Relaxed crystal structures

TiTaVB6 (P-6m2), relaxed in r2SCAN:
{"group": "P-6m2", "cell": {"a": 5.261, "c": 3.189}, "sites": [["Ta", "1a", 0, 0, 0], ["Ti", "1c", "1/3", "2/3", 0], ["V", "1e", "2/3", "1/3", 0], ["B", "6m", 0.3373, 0.3359, 0.5]]}

TiTaCrB6 (P-6m2), relaxed in r2SCAN:
{"group": "P-6m2", "cell": {"a": 5.247, "c": 3.228}, "sites": [["Ta", "1a", 0, 0, 0], ["Ti", "1c", "1/3", "2/3", 0], ["Cr", "1e", "2/3", "1/3", 0], ["B", "6m", 0.3372, 0.3357, 0.5]]}

TaV2B6 (P6/mmm), relaxed in r2SCAN:
{"group": "P6/mmm", "cell": {"a": 3.025, "c": 9.335}, "sites": [["Ta", "1a", 0, 0, 0], ["V", "2e", 0, 0, 0.3401], ["B", "4h", "1/3", "2/3", 0.1795], ["B", "2d", "1/3", "2/3", 0.5]]}

TiTaMoB6 (P-6m2), relaxed in r2SCAN:
{"group": "P-6m2", "cell": {"a": 5.301, "c": 3.243}, "sites": [["Ta", "1a", 0, 0, 0], ["Ti", "1c", "1/3", "2/3", 0], ["Mo", "1e", "2/3", "1/3", 0], ["B", "6m", 0.3336, 0.336, 0.5]]}

TaV2B4P (P-6m2), relaxed in r2SCAN:
{"group": "P-6m2", "cell": {"a": 3.064, "c": 9.415}, "sites": [["Ta", "1a", 0, 0, 0], ["V", "2g", 0, 0, 0.3286], ["B", "2h", "1/3", "2/3", 0.1763], ["B", "2i", "2/3", "1/3", 0.1784], ["P", "1d", "1/3", "2/3", 0.5]]}

TaV2B4S (P-6m2), relaxed in r2SCAN:
{"group": "P-6m2", "cell": {"a": 3.072, "c": 9.384}, "sites": [["Ta", "1a", 0, 0, 0], ["V", "2g", 0, 0, 0.3297], ["B", "2h", "1/3", "2/3", 0.1769], ["B", "2i", "2/3", "1/3", 0.1768], ["S", "1d", "1/3", "2/3", 0.5]]}

TaCr2B4P (P-6m2), relaxed in r2SCAN:
{"group": "P-6m2", "cell": {"a": 3.062, "c": 9.446}, "sites": [["Ta", "1a", 0, 0, 0], ["Cr", "2g", 0, 0, 0.328], ["B", "2h", "1/3", "2/3", 0.1751], ["B", "2i", "2/3", "1/3", 0.1772], ["P", "1d", "1/3", "2/3", 0.5]]}

Ti4TaN5 (P-6m2), relaxed in r2SCAN:
{"group": "P-6m2", "cell": {"a": 2.979, "c": 12.698}, "sites": [["Ta", "1a", 0, 0, 0], ["N", "2h", "1/3", "2/3", 0.1066], ["Ti", "2i", "2/3", "1/3", 0.2096], ["N", "2g", 0, 0, 0.3011], ["Ti", "2h", "1/3", "2/3", 0.3955], ["N", "1f", "2/3", "1/3", 0.5]]}

Ta2V3B4P3 (P-6m2), relaxed in r2SCAN:
{"group": "P-6m2", "cell": {"a": 3.12, "c": 15.868}, "sites": [["V", "1a", 0, 0, 0], ["B", "2h", "1/3", "2/3", 0.0933], ["B", "2i", "2/3", "1/3", 0.0933], ["Ta", "2g", 0, 0, 0.1931], ["P", "2h", "1/3", "2/3", 0.3053], ["V", "2g", 0, 0, 0.4014], ["P", "1f", "2/3", "1/3", 0.5]]}

TaVBe4 (P-6m2), relaxed in r2SCAN:
{"group": "P-6m2", "cell": {"a": 4.491, "c": 7.293}, "sites": [["Ta", "2h", "1/3", "2/3", 0.1891], ["V", "2i", "2/3", "1/3", 0.3222], ["Be", "2g", 0, 0, 0.2525], ["Be", "3j", 0.829, 0.171, 0], ["Be", "3k", 0.1705, 0.8295, 0.5]]}
